Relaxed structures from a DFT study of Au on W's site in free-standing monolayer 2H-WS2

They can include metastable forms and reference structures, such as a clean host or a free molecule. Learned potentials proposed many of the starting structures, and made any amorphous part.

A slab (AuS72W35, charge -2, net moment 3 μB), relaxed in HSE06:
108
Lattice="18.9535 0 0 -9.4768 16.4142 0 0 0 19" pbc="T T F"
S -0.044 2.148 7.816
S 1.593 4.676 7.937
S -7.738 15.327 7.859
S -4.674 15.464 7.943
S 3.157 1.824 7.951
S 6.329 1.819 7.968
S 9.486 1.818 7.99
S 12.643 1.815 8.002
S 15.811 1.779 8.031
S 4.743 4.572 7.966
S 7.903 4.556 7.986
S 11.062 4.551 7.999
S 14.215 4.553 7.999
S -1.606 4.673 7.952
S -3.168 7.325 7.991
S 3.166 7.335 7.977
S 6.32 7.296 7.99
S 9.479 7.285 7.998
S 12.637 7.286 8
S -0.002 7.354 7.975
S -4.729 10.018 7.992
S -1.575 10.045 7.988
S 4.733 10.035 7.995
S 7.887 10.012 8.004
S 11.058 10.008 8.002
S 1.58 10.051 7.989
S -6.277 12.703 7.959
S -3.137 12.748 7.982
S 6.305 12.75 8.02
S 9.445 12.721 8.01
S 0.007 12.766 7.99
S 3.155 12.762 8.003
S -1.559 15.492 7.98
S 1.579 15.493 7.997
S 4.717 15.477 8.014
S 7.876 15.472 8.083
Au 0.408 0.312 9.332
W 4.734 2.735 9.507
W 7.898 2.728 9.537
W -1.604 2.883 9.513
W 1.583 2.869 9.473
W -3.167 5.512 9.549
W -0.001 5.539 9.525
W 3.166 5.512 9.524
W 6.316 5.466 9.537
W -1.581 8.233 9.549
W 1.582 8.234 9.544
W 4.738 8.213 9.548
W 11.088 13.546 9.524
W -4.716 13.656 9.529
W -1.57 13.673 9.545
W -6.249 16.354 9.478
W -3.144 16.401 9.526
W 0 16.409 9.548
W 11.059 2.728 9.554
W 14.222 2.728 9.558
W 9.477 5.461 9.551
W 12.64 5.465 9.557
W -4.739 8.21 9.557
W 7.895 8.19 9.556
W 11.06 8.189 9.558
W -6.295 10.922 9.552
W -3.151 10.938 9.55
W 3.153 10.941 9.559
W 6.298 10.923 9.565
W 9.471 10.911 9.562
W 0 10.951 9.552
W 7.886 13.607 9.601
W 1.573 13.672 9.558
W 4.716 13.66 9.578
W 6.279 16.341 9.601
W 3.142 16.403 9.563
S 3.125 1.81 11.014
S -7.855 15.418 11.032
S 6.3 1.82 11.078
S 9.47 1.82 11.104
S 12.64 1.821 11.116
S 15.838 1.818 11.084
S -0.021 2.013 11.071
S 4.729 4.548 11.079
S 7.889 4.548 11.098
S -1.579 4.645 11.108
S 1.587 4.62 11.078
S 11.056 4.551 11.11
S 14.222 4.557 11.112
S -3.159 7.319 11.114
S 0.004 7.331 11.104
S 3.16 7.31 11.1
S 6.312 7.28 11.105
S 9.476 7.279 11.113
S 12.639 7.285 11.116
S -4.727 10.026 11.117
S -1.576 10.043 11.114
S 1.574 10.038 11.114
S 4.727 10.019 11.12
S 7.888 10.004 11.119
S 11.066 10.009 11.114
S -6.284 12.737 11.111
S 6.288 12.723 11.141
S 9.491 12.724 11.116
S -3.15 12.764 11.102
S -0.005 12.767 11.115
S 3.139 12.753 11.127
S -4.722 15.489 11.08
S -1.582 15.5 11.1
S 1.564 15.497 11.116
S 4.684 15.477 11.144
S 7.782 15.417 11.184

A slab (AuS72W35, charge -2, net moment 1 μB), relaxed in HSE06:
108
Lattice="18.9535 0 0 -9.4768 16.4142 0 0 0 19" pbc="T T F"
S 6.316 1.821 7.942
S 9.476 1.821 7.941
S 12.634 1.82 7.941
S -0.039 2.06 7.886
S 1.588 4.643 7.929
S 4.736 4.56 7.942
S 7.895 4.555 7.942
S 11.055 4.555 7.942
S 14.213 4.558 7.942
S -1.597 4.651 7.921
S -3.164 7.318 7.936
S -0.001 7.336 7.935
S 3.161 7.319 7.937
S 6.315 7.291 7.941
S 9.475 7.287 7.941
S 12.635 7.289 7.94
S -4.726 10.019 7.936
S -1.575 10.039 7.935
S 1.576 10.041 7.936
S 4.727 10.026 7.937
S 7.889 10.017 7.941
S 11.057 10.017 7.942
S -6.268 12.714 7.923
S 6.285 12.733 7.939
S -3.136 12.751 7.936
S 0.002 12.763 7.936
S 3.142 12.756 7.936
S -7.757 15.36 7.9
S 7.8 15.439 7.943
S -4.681 15.472 7.929
S -1.565 15.494 7.938
S 1.569 15.494 7.938
S 4.692 15.481 7.938
S 3.143 1.816 7.969
S 15.809 1.803 7.97
S 9.467 12.749 7.956
Au 0.471 0.299 9.503
W 4.737 2.735 9.499
W 7.897 2.731 9.498
W 11.055 2.731 9.499
W 14.212 2.73 9.5
W -1.618 2.874 9.501
W 1.577 2.865 9.5
W -3.17 5.509 9.499
W -0.005 5.533 9.499
W 3.165 5.508 9.499
W 6.315 5.469 9.498
W 9.475 5.466 9.498
W 12.635 5.469 9.499
W -4.739 8.209 9.498
W -1.582 8.229 9.499
W 1.579 8.23 9.499
W 4.736 8.212 9.499
W 7.894 8.197 9.499
W 11.057 8.196 9.498
W -6.294 10.918 9.499
W -3.148 10.934 9.498
W 0 10.947 9.499
W 3.149 10.94 9.499
W 6.296 10.922 9.499
W 9.47 10.923 9.499
W -4.704 13.65 9.499
W 7.857 13.632 9.5
W 11.115 13.561 9.5
W -1.567 13.67 9.499
W 1.571 13.671 9.499
W 4.707 13.658 9.5
W -6.23 16.348 9.5
W -3.135 16.402 9.499
W 0.001 16.409 9.499
W 3.134 16.405 9.5
W 6.273 16.352 9.5
S 3.144 1.816 11.03
S 15.808 1.803 11.031
S 9.468 12.749 11.043
S 6.317 1.821 11.055
S 9.476 1.821 11.056
S 12.633 1.821 11.057
S -0.04 2.06 11.114
S 1.588 4.644 11.07
S 4.737 4.56 11.055
S 7.895 4.555 11.055
S 11.055 4.555 11.055
S 14.212 4.558 11.056
S -1.597 4.653 11.078
S -3.164 7.319 11.061
S -0.001 7.337 11.063
S 3.161 7.319 11.061
S 6.315 7.291 11.056
S 9.476 7.287 11.055
S 12.635 7.289 11.056
S -4.726 10.019 11.061
S -1.575 10.039 11.062
S 1.576 10.041 11.062
S 4.727 10.025 11.062
S 7.89 10.016 11.057
S 11.058 10.016 11.055
S -6.267 12.713 11.075
S 6.285 12.733 11.06
S -3.136 12.751 11.061
S 0.002 12.763 11.062
S 3.141 12.756 11.063
S -7.755 15.359 11.101
S 7.802 15.44 11.056
S -4.68 15.472 11.068
S -1.565 15.494 11.06
S 1.568 15.494 11.06
S 4.692 15.481 11.062

A slab (AuS72W35, charge +1), relaxed in HSE06:
108
Lattice="18.9535 0 0 -9.4768 16.4142 0 0 0 19" pbc="T T F"
S 3.121 1.796 7.921
S 6.312 1.824 7.875
S 9.477 1.826 7.863
S 12.645 1.825 7.867
S 15.84 1.797 7.91
S 0.004 1.993 7.887
S 4.74 4.548 7.874
S -1.588 4.612 7.884
S 1.596 4.61 7.887
S 7.899 4.557 7.863
S 11.058 4.559 7.86
S 14.219 4.551 7.867
S -3.16 7.307 7.864
S 0.003 7.316 7.865
S 3.166 7.304 7.867
S 6.325 7.291 7.865
S 9.479 7.295 7.864
S 12.634 7.294 7.863
S -4.729 10.023 7.87
S -1.575 10.032 7.865
S 1.579 10.031 7.864
S 4.734 10.02 7.867
S 7.908 10.035 7.875
S 11.053 10.036 7.876
S -6.276 12.729 7.896
S 6.283 12.727 7.889
S -3.139 12.755 7.872
S 0.001 12.762 7.865
S 3.142 12.753 7.866
S 9.482 12.813 7.922
S -7.746 15.415 7.899
S 7.753 15.413 7.888
S -4.685 15.485 7.895
S -1.567 15.498 7.869
S 1.569 15.497 7.865
S 4.689 15.483 7.884
W 6.354 0.001 9.441
W 9.48 0.002 9.425
W 12.606 0.001 9.432
W 4.736 2.731 9.442
W 7.901 2.737 9.426
W 11.059 2.736 9.421
W 14.223 2.731 9.432
W -3.175 5.497 9.432
W 0.003 5.518 9.438
W 3.181 5.497 9.437
W 6.323 5.469 9.426
W 9.479 5.47 9.42
W 12.636 5.469 9.421
W -1.578 8.217 9.428
W 1.583 8.217 9.428
W 4.744 8.204 9.426
W 7.902 8.204 9.426
W 11.057 8.204 9.426
W 14.215 8.204 9.425
W -6.301 10.911 9.441
W -3.146 10.934 9.432
W 0.003 10.941 9.427
W 3.152 10.934 9.428
W 6.307 10.911 9.437
W 9.48 10.947 9.443
W -4.693 13.652 9.447
W -1.566 13.672 9.432
W 1.571 13.671 9.428
W 4.699 13.652 9.439
W -1.552 2.815 9.45
W 1.559 2.814 9.457
W -7.813 13.657 9.465
W 7.819 13.657 9.458
W -6.257 16.352 9.464
W 6.263 16.351 9.451
Au -9.474 16.412 10.096
S 3.151 1.819 10.997
S 6.329 1.831 10.995
S 9.482 1.829 10.983
S 12.633 1.83 10.986
S 15.808 1.817 10.986
S -1.602 4.643 11
S 1.606 4.644 11.004
S 4.751 4.561 10.993
S 7.905 4.56 10.983
S 11.057 4.559 10.979
S 14.208 4.559 10.986
S -3.164 7.313 10.989
S 0.003 7.328 10.996
S 3.169 7.315 10.992
S 6.325 7.29 10.985
S 9.48 7.288 10.983
S 12.634 7.288 10.983
S -4.72 10.009 10.995
S -1.571 10.03 10.991
S 1.578 10.032 10.99
S 4.726 10.012 10.993
S 7.902 10.018 10.994
S 11.056 10.017 10.996
S -6.252 12.7 11.012
S -3.124 12.746 11.003
S 3.131 12.748 10.997
S 6.257 12.701 11.005
S 0.005 12.759 10.991
S 9.477 12.775 10.998
S -4.648 15.479 11.012
S -1.552 15.497 10.995
S 1.561 15.498 10.99
S 4.655 15.48 11.001
S 0.001 2.126 11.129
S -7.631 15.349 11.14
S 7.636 15.35 11.13

A slab (AuS72W35, net moment 1 μB), relaxed in HSE06:
108
Lattice="18.9535 0 0 -9.4768 16.4142 0 0 0 19" pbc="T T F"
S 12.611 1.827 7.747
S 15.787 1.828 7.741
S 14.2 4.579 7.747
S 6.295 1.82 7.813
S 9.457 1.827 7.774
S -0.003 1.971 7.776
S 4.731 4.534 7.818
S -1.588 4.628 7.751
S 1.601 4.593 7.803
S 7.883 4.56 7.791
S 11.038 4.57 7.764
S -3.159 7.316 7.763
S 0.012 7.313 7.777
S 3.17 7.296 7.799
S 6.321 7.294 7.801
S 9.469 7.307 7.791
S 12.623 7.311 7.774
S -4.726 10.028 7.79
S -1.568 10.031 7.779
S 1.589 10.026 7.783
S 4.744 10.021 7.799
S 7.916 10.05 7.818
S 11.048 10.053 7.814
S 3.149 12.747 7.777
S 6.299 12.731 7.803
S -3.138 12.755 7.802
S 0.006 12.756 7.779
S 7.768 15.431 7.776
S -1.571 15.493 7.79
S 1.561 15.492 7.763
S 4.675 15.476 7.751
S 3.114 1.757 7.894
S -6.283 12.743 7.868
S 9.512 12.838 7.894
S -7.753 15.419 7.931
S -4.701 15.484 7.868
W 9.485 -0.001 9.334
W 12.605 0.001 9.315
W 11.046 2.741 9.318
W 14.197 2.746 9.294
W -1.613 2.813 9.289
W -3.175 5.497 9.315
W -0.001 5.503 9.337
W 9.472 5.474 9.339
W 12.626 5.477 9.318
W -4.734 8.2 9.334
W -1.575 8.211 9.334
W 1.584 8.213 9.349
W 0.011 10.936 9.342
W 3.156 10.936 9.349
W 1.578 13.673 9.334
W 4.71 13.664 9.338
W 6.234 16.405 9.289
W 4.728 2.722 9.393
W 7.893 2.736 9.35
W 1.531 2.797 9.367
W 3.169 5.486 9.369
W 6.316 5.469 9.361
W 4.742 8.205 9.36
W 7.898 8.21 9.361
W 11.053 8.211 9.35
W -6.289 10.899 9.377
W -3.134 10.927 9.352
W 6.31 10.926 9.369
W 9.484 10.958 9.393
W -4.67 13.639 9.405
W -1.554 13.665 9.352
W 7.82 13.69 9.367
W -3.107 16.411 9.377
W -7.787 13.657 9.494
W -6.244 16.329 9.494
Au -9.203 16.257 10.004
S 15.777 1.834 10.834
S 6.336 1.828 10.933
S 9.487 1.828 10.891
S 12.63 1.834 10.866
S -1.609 4.604 10.881
S 1.574 4.617 10.921
S 4.742 4.562 10.931
S 7.905 4.56 10.907
S 11.057 4.559 10.882
S 14.203 4.559 10.866
S -3.159 7.295 10.89
S -0.004 7.31 10.903
S 3.16 7.31 10.92
S 6.322 7.293 10.919
S 9.48 7.288 10.908
S 12.637 7.284 10.891
S -4.701 9.989 10.915
S -1.559 10.017 10.904
S 1.581 10.03 10.909
S 4.726 10.022 10.92
S 7.897 10.026 10.931
S 11.061 10.012 10.933
S -3.09 12.727 10.936
S 6.265 12.742 10.921
S 0.022 12.756 10.904
S 3.144 12.762 10.903
S -1.525 15.491 10.915
S 1.579 15.503 10.89
S 4.685 15.506 10.881
S 3.13 1.837 10.957
S -0.056 2.006 10.953
S -6.203 12.649 10.975
S 9.45 12.785 10.957
S -4.58 15.462 10.975
S 7.711 15.46 10.953
S -7.454 15.246 11.259

A slab (AuS72W35, net moment 1 μB), relaxed in HSE06:
108
Lattice="18.9535 0 0 -9.4768 16.4142 0 0 0 19" pbc="T T F"
S 9.477 12.75 7.746
S 6.293 1.823 7.82
S 9.477 1.82 7.804
S 12.661 1.823 7.82
S 4.723 4.534 7.816
S 7.891 4.54 7.794
S 11.063 4.54 7.794
S 14.23 4.534 7.816
S -3.155 7.3 7.793
S 0 7.312 7.804
S 3.155 7.3 7.793
S 6.311 7.269 7.777
S 9.477 7.267 7.768
S 12.643 7.269 7.777
S -4.721 10.013 7.766
S -1.573 10.033 7.781
S 1.573 10.033 7.781
S 4.721 10.013 7.766
S 7.888 10.001 7.751
S 11.066 10.001 7.751
S -6.264 12.718 7.755
S 6.264 12.718 7.754
S -3.138 12.76 7.779
S 0 12.77 7.786
S 3.138 12.76 7.779
S -7.771 15.419 7.779
S 7.771 15.419 7.779
S -4.698 15.496 7.805
S -1.573 15.505 7.801
S 1.574 15.505 7.801
S 4.698 15.496 7.805
S 3.081 1.811 7.895
S 15.873 1.811 7.894
S 0 1.99 7.924
S -1.582 4.595 7.869
S 1.582 4.595 7.869
W 9.477 5.458 9.342
W 4.742 8.207 9.337
W 7.897 8.188 9.321
W 11.057 8.188 9.321
W 14.212 8.207 9.337
W -3.153 10.937 9.337
W 0 10.949 9.344
W 3.154 10.937 9.336
W 6.304 10.909 9.319
W 9.477 10.914 9.298
W 12.65 10.909 9.319
W -7.848 13.603 9.294
W 7.848 13.603 9.294
W -4.712 13.654 9.34
W 4.712 13.654 9.34
W 4.722 2.727 9.395
W 7.894 2.728 9.363
W 11.06 2.728 9.363
W 14.232 2.727 9.395
W -3.182 5.51 9.38
W 0 5.543 9.406
W 3.182 5.51 9.38
W 6.316 5.459 9.353
W 12.637 5.459 9.353
W -1.581 8.229 9.355
W 1.581 8.229 9.355
W -1.572 13.673 9.351
W 1.572 13.673 9.351
W -6.289 16.334 9.369
W 6.29 16.335 9.369
W -3.141 16.408 9.372
W 0 16.411 9.362
W 3.141 16.408 9.371
W -1.543 2.835 9.493
W 1.543 2.835 9.493
Au 0 0.303 10.001
S 9.477 12.738 10.839
S 6.322 1.818 10.934
S 9.477 1.82 10.921
S 12.632 1.818 10.933
S 4.751 4.565 10.935
S 7.902 4.558 10.911
S 11.052 4.558 10.911
S 14.202 4.565 10.935
S -3.176 7.341 10.918
S 3.176 7.341 10.918
S 6.326 7.295 10.895
S 9.477 7.289 10.886
S 12.627 7.295 10.895
S 0 7.367 10.939
S -4.738 10.023 10.893
S -1.581 10.049 10.907
S 1.581 10.049 10.907
S 4.738 10.023 10.892
S 7.903 10.013 10.87
S 11.05 10.013 10.87
S -6.294 12.711 10.884
S -3.148 12.749 10.905
S 3.148 12.749 10.905
S 6.294 12.711 10.884
S 0 12.762 10.911
S -4.691 15.462 10.923
S -1.566 15.489 10.922
S 1.566 15.489 10.922
S 4.691 15.462 10.923
S 3.155 1.784 10.958
S 15.799 1.784 10.958
S -1.623 4.708 10.976
S 1.623 4.708 10.976
S -7.767 15.355 10.957
S 7.767 15.355 10.956
S 0 2.321 11.254

A slab (AuS72W35, charge -1), relaxed in HSE06:
108
Lattice="18.9535 0 0 -9.4768 16.4142 0 0 0 19" pbc="T T F"
S 12.59 1.832 7.729
S 15.743 1.854 7.705
S -1.599 4.614 7.734
S 11.023 4.579 7.749
S 14.186 4.595 7.73
S -3.162 7.316 7.746
S 1.559 15.495 7.745
S 4.68 15.493 7.731
S 6.282 1.82 7.806
S 9.442 1.83 7.76
S -0.021 1.934 7.785
S 4.719 4.531 7.811
S 1.589 4.587 7.788
S 7.87 4.564 7.781
S 0.007 7.308 7.764
S 3.163 7.293 7.789
S 6.312 7.298 7.792
S 9.459 7.316 7.78
S 12.613 7.321 7.76
S -4.725 10.028 7.777
S -1.567 10.03 7.765
S 1.588 10.025 7.769
S 4.741 10.027 7.787
S 7.912 10.061 7.809
S 11.042 10.063 7.804
S 6.298 12.744 7.784
S -3.134 12.752 7.789
S 0.006 12.756 7.764
S 3.15 12.754 7.762
S -1.571 15.492 7.777
S 7.791 15.465 7.781
S 3.102 1.744 7.896
S -6.276 12.741 7.864
S 9.518 12.856 7.892
S -7.709 15.395 7.911
S -4.695 15.479 7.865
W 9.483 0 9.318
W 12.601 0.003 9.295
W 15.706 0.049 9.268
W 7.881 2.739 9.339
W 11.03 2.749 9.301
W 1.5 2.79 9.349
W 14.173 2.76 9.274
W 17.286 2.788 9.27
W -0.011 5.494 9.322
W 9.46 5.481 9.326
W 12.612 5.487 9.301
W 15.775 5.499 9.297
W -4.735 8.201 9.319
W -1.579 8.208 9.318
W 1.578 8.212 9.335
W 4.734 8.21 9.349
W 11.045 8.22 9.338
W -3.131 10.925 9.339
W 0.012 10.936 9.327
W 3.154 10.942 9.334
W -1.55 13.663 9.339
W 1.578 13.677 9.317
W 4.712 13.676 9.319
W 7.81 13.721 9.344
W 4.716 2.72 9.387
W 3.156 5.483 9.359
W 6.304 5.472 9.351
W 7.89 8.219 9.35
W -6.286 10.896 9.366
W 6.306 10.94 9.357
W 9.48 10.97 9.384
W -4.659 13.632 9.398
W -3.103 16.41 9.368
W -7.771 13.654 9.498
W -6.234 16.316 9.5
Au -9.11 16.205 9.968
S 12.612 1.84 10.846
S 15.733 1.858 10.827
S 14.189 4.571 10.847
S 3.11 1.834 10.947
S 6.328 1.829 10.924
S 9.479 1.83 10.876
S -0.087 1.95 10.908
S -1.621 4.585 10.861
S 1.557 4.606 10.909
S 4.73 4.563 10.922
S 7.895 4.565 10.895
S 11.046 4.565 10.867
S -3.162 7.292 10.874
S -0.011 7.303 10.886
S 3.151 7.309 10.907
S 6.313 7.299 10.907
S 9.471 7.296 10.894
S 12.631 7.291 10.875
S -4.698 9.984 10.902
S -1.557 10.013 10.889
S 1.58 10.031 10.894
S 4.723 10.032 10.906
S 7.891 10.038 10.919
S 11.056 10.02 10.922
S -3.08 12.72 10.927
S 0.027 12.756 10.889
S 3.147 12.772 10.884
S 6.266 12.764 10.905
S 9.442 12.804 10.943
S -1.519 15.49 10.903
S 1.581 15.506 10.873
S 4.695 15.525 10.858
S 7.746 15.515 10.903
S -6.189 12.637 10.968
S -4.562 15.454 10.969
S -7.403 15.215 11.295

A slab (AuS72W35, charge +1), relaxed in rev-vdW-DF2:
108
Lattice="19.0394 0 0 -9.5197 16.4886 0 0 0 19" pbc="T T F"
S 9.52 1.836 7.847
S 7.933 4.58 7.846
S 11.106 4.58 7.846
S 6.35 7.326 7.847
S 9.52 7.328 7.846
S 12.69 7.326 7.847
S -1.584 10.078 7.849
S 1.585 10.078 7.85
S 0 12.822 7.85
S 3.137 1.811 7.896
S 6.34 1.835 7.856
S 12.7 1.835 7.856
S 15.903 1.811 7.896
S 0 1.993 7.873
S -1.6 4.626 7.873
S 1.6 4.626 7.874
S 4.759 4.573 7.856
S 14.281 4.573 7.856
S -3.176 7.338 7.851
S 0 7.346 7.853
S 3.176 7.338 7.851
S -4.752 10.069 7.851
S 4.753 10.069 7.851
S 7.939 10.081 7.856
S 11.1 10.081 7.856
S -6.313 12.79 7.873
S -3.157 12.816 7.853
S 3.158 12.816 7.853
S 6.313 12.79 7.874
S 9.52 12.867 7.896
S -7.792 15.492 7.872
S 7.794 15.492 7.873
S -4.713 15.561 7.873
S -1.576 15.57 7.851
S 1.577 15.57 7.851
S 4.714 15.561 7.874
W 6.379 0.005 9.438
W 9.52 0.004 9.427
W 12.661 0.005 9.438
W 4.756 2.746 9.439
W 14.284 2.746 9.439
W 7.934 2.751 9.426
W 11.105 2.751 9.425
W 0 5.538 9.442
W 3.193 5.522 9.438
W 6.349 5.496 9.426
W 9.52 5.496 9.421
W 12.69 5.496 9.425
W 15.846 5.522 9.438
W 4.763 8.242 9.427
W 7.935 8.242 9.425
W 11.105 8.242 9.425
W 14.276 8.242 9.426
W -1.588 8.254 9.431
W 1.588 8.254 9.431
W -3.165 10.986 9.431
W 0 10.992 9.428
W 3.165 10.987 9.431
W 6.335 10.963 9.438
W 9.52 10.997 9.439
W 12.705 10.962 9.438
W -4.723 13.72 9.442
W -1.577 13.736 9.431
W 1.578 13.736 9.431
W 4.724 13.72 9.443
W -1.567 2.817 9.456
W 1.567 2.816 9.456
W -7.864 13.723 9.455
W 7.865 13.723 9.456
W -6.297 16.438 9.455
W 6.297 16.438 9.457
Au 0 0.001 10.071
S 3.167 1.828 11.012
S 6.355 1.84 11.011
S 9.52 1.838 11.003
S 12.685 1.84 11.011
S 15.872 1.829 11.013
S 4.771 4.583 11.011
S 7.938 4.583 11
S 11.102 4.583 11
S 14.268 4.584 11.01
S -1.612 4.658 11.022
S 1.612 4.658 11.022
S -3.181 7.348 11.011
S 3.181 7.348 11.011
S 6.352 7.325 11.003
S 9.52 7.323 11
S 12.688 7.325 11.002
S 0 7.359 11.017
S -4.746 10.059 11.011
S -1.582 10.079 11.009
S 1.582 10.079 11.009
S 4.747 10.06 11.011
S 7.936 10.065 11.011
S 11.104 10.065 11.01
S -6.292 12.764 11.022
S -3.146 12.809 11.017
S 0 12.82 11.009
S 3.147 12.809 11.017
S 6.292 12.764 11.022
S 9.52 12.832 11.012
S -4.68 15.555 11.022
S -1.565 15.57 11.011
S 1.565 15.569 11.011
S 4.68 15.555 11.023
S 0 2.126 11.154
S -7.679 15.426 11.153
S 7.68 15.426 11.154

A slab (AuS72W35, net moment 1 μB), relaxed in rev-vdW-DF2:
108
Lattice="19.0394 0 0 -9.5197 16.4886 0 0 0 19" pbc="T T F"
S 12.67 1.837 7.75
S 15.857 1.837 7.748
S 14.263 4.598 7.75
S 6.324 1.831 7.801
S 9.5 1.837 7.769
S -0.008 1.961 7.791
S -1.6 4.642 7.755
S 1.603 4.614 7.796
S 4.75 4.561 7.806
S 7.918 4.583 7.783
S 11.088 4.591 7.762
S -3.177 7.347 7.762
S 0.006 7.346 7.774
S 3.179 7.332 7.79
S 6.346 7.329 7.792
S 9.51 7.34 7.783
S 12.679 7.343 7.769
S -4.751 10.074 7.783
S -1.579 10.078 7.775
S 1.591 10.074 7.778
S 4.76 10.07 7.79
S 7.945 10.095 7.806
S 11.096 10.096 7.801
S -6.317 12.801 7.848
S -3.157 12.815 7.792
S 0.002 12.817 7.775
S 3.161 12.81 7.774
S 6.325 12.794 7.796
S 7.817 15.515 7.791
S -4.724 15.559 7.848
S -1.58 15.566 7.783
S 1.568 15.566 7.762
S 4.7 15.553 7.755
S 3.13 1.777 7.87
S 9.545 12.89 7.87
S -7.767 15.477 7.856
W 9.523 0.002 9.347
W 12.661 0.004 9.334
W -1.622 2.82 9.315
W 11.094 2.755 9.334
W 14.26 2.76 9.317
W 12.681 5.504 9.334
W 15.847 5.522 9.334
W -1.587 8.25 9.348
W 14.28 8.24 9.347
W 1.582 13.738 9.348
W 6.267 16.484 9.315
W 6.392 0.001 9.382
W 4.748 2.737 9.395
W 1.541 2.804 9.375
W 7.926 2.751 9.36
W -0.005 5.527 9.353
W 3.181 5.514 9.377
W 6.341 5.496 9.368
W 9.512 5.501 9.351
W 4.76 8.244 9.368
W 7.931 8.249 9.368
W 11.1 8.249 9.36
W 1.587 8.251 9.36
W -6.325 10.952 9.382
W -3.155 10.981 9.363
W 0.006 10.989 9.354
W 3.167 10.988 9.36
W 6.335 10.977 9.377
W 9.523 11.008 9.395
W -4.703 13.707 9.404
W -1.567 13.731 9.363
W 4.731 13.73 9.353
W 7.861 13.752 9.375
W -7.84 13.728 9.474
W -6.289 16.415 9.473
Au -9.27 16.344 9.977
S 9.524 1.838 10.922
S 12.682 1.844 10.904
S 15.845 1.844 10.88
S -1.618 4.627 10.917
S 1.583 4.636 10.948
S 7.936 4.583 10.934
S 11.103 4.582 10.915
S 14.264 4.583 10.904
S -3.178 7.332 10.923
S -0.006 7.344 10.933
S 3.172 7.344 10.947
S 6.347 7.328 10.944
S 9.519 7.324 10.934
S 12.69 7.321 10.922
S -4.73 10.042 10.943
S -1.572 10.067 10.934
S 1.585 10.077 10.937
S 4.745 10.07 10.947
S 0.016 12.817 10.934
S 3.156 12.822 10.933
S 6.297 12.799 10.948
S -1.542 15.564 10.943
S 1.581 15.574 10.923
S 4.704 15.577 10.917
S 3.145 1.841 10.972
S 6.358 1.839 10.956
S -0.054 2.021 10.997
S 4.761 4.584 10.954
S 7.93 10.074 10.954
S 11.107 10.063 10.956
S -6.252 12.722 10.987
S -3.118 12.793 10.96
S 9.497 12.845 10.972
S -4.624 15.542 10.987
S 7.743 15.525 10.997
S -7.524 15.336 11.252

A slab (AuS72W35, charge -1), relaxed in rev-vdW-DF2:
108
Lattice="19.0394 0 0 -9.5197 16.4886 0 0 0 19" pbc="T T F"
S 9.492 1.836 7.746
S 12.654 1.838 7.717
S 15.822 1.857 7.694
S -1.602 4.634 7.719
S 11.08 4.595 7.736
S 14.255 4.611 7.717
S -3.173 7.347 7.732
S 0.009 7.339 7.748
S 12.676 7.35 7.746
S -1.571 10.074 7.75
S 0.01 12.812 7.75
S 3.168 12.811 7.748
S 1.571 15.563 7.732
S 4.706 15.56 7.719
S 6.317 1.826 7.785
S -0.023 1.918 7.785
S 1.599 4.602 7.769
S 4.745 4.55 7.791
S 7.912 4.583 7.765
S 3.18 7.325 7.77
S 6.345 7.329 7.775
S 9.507 7.346 7.765
S -4.743 10.072 7.761
S 1.598 10.07 7.753
S 4.766 10.072 7.77
S 7.951 10.104 7.791
S 11.097 10.105 7.785
S -6.304 12.797 7.841
S -3.146 12.809 7.772
S 6.334 12.803 7.769
S -7.723 15.451 7.837
S -4.715 15.55 7.841
S 7.847 15.549 7.785
S -1.575 15.56 7.761
S 3.121 1.754 7.868
S 9.561 12.909 7.868
W 12.663 0.001 9.301
W 15.783 0.039 9.274
W 7.921 2.749 9.34
W 1.517 2.794 9.348
W 11.087 2.757 9.305
W 14.244 2.768 9.279
W 17.377 2.801 9.274
W -3.189 5.522 9.301
W -0.007 5.516 9.323
W 6.337 5.494 9.35
W 9.508 5.503 9.328
W 12.675 5.509 9.305
W -4.753 8.237 9.321
W -1.583 8.244 9.321
W 1.589 8.247 9.336
W 4.759 8.245 9.348
W 7.93 8.254 9.35
W 11.1 8.255 9.34
W -3.144 10.974 9.341
W 0.015 10.984 9.329
W 3.172 10.989 9.336
W -1.556 13.724 9.341
W 1.588 13.737 9.321
W 4.739 13.737 9.323
W 7.859 13.778 9.348
W 0.009 16.487 9.322
W 4.742 2.728 9.382
W 3.173 5.506 9.356
W -6.313 10.944 9.365
W 6.338 10.987 9.356
W 9.528 11.019 9.382
W -4.682 13.696 9.394
W -3.115 16.484 9.365
W -7.813 13.725 9.482
W -6.273 16.393 9.482
Au -9.149 16.274 9.939
S 15.815 1.862 10.848
S 6.358 1.835 10.939
S 9.524 1.836 10.896
S 12.675 1.846 10.87
S -0.079 1.957 10.934
S -1.622 4.606 10.882
S 1.571 4.622 10.924
S 4.754 4.579 10.935
S 7.933 4.583 10.913
S 11.101 4.583 10.887
S 14.259 4.589 10.87
S -3.172 7.324 10.895
S -0.006 7.334 10.904
S 3.169 7.339 10.924
S 6.345 7.329 10.923
S 9.518 7.327 10.913
S 12.692 7.322 10.896
S -4.718 10.032 10.921
S -1.562 10.058 10.909
S 1.591 10.074 10.913
S 4.748 10.074 10.924
S 7.931 10.082 10.935
S 11.11 10.065 10.939
S -3.097 12.78 10.944
S 0.028 12.812 10.909
S 3.165 12.827 10.904
S 6.302 12.818 10.924
S -1.527 15.558 10.921
S 1.591 15.574 10.895
S 4.72 15.59 10.882
S 7.784 15.578 10.935
S 3.129 1.836 10.957
S -6.226 12.703 10.977
S 9.495 12.862 10.957
S -4.594 15.529 10.977
S -7.449 15.293 11.306
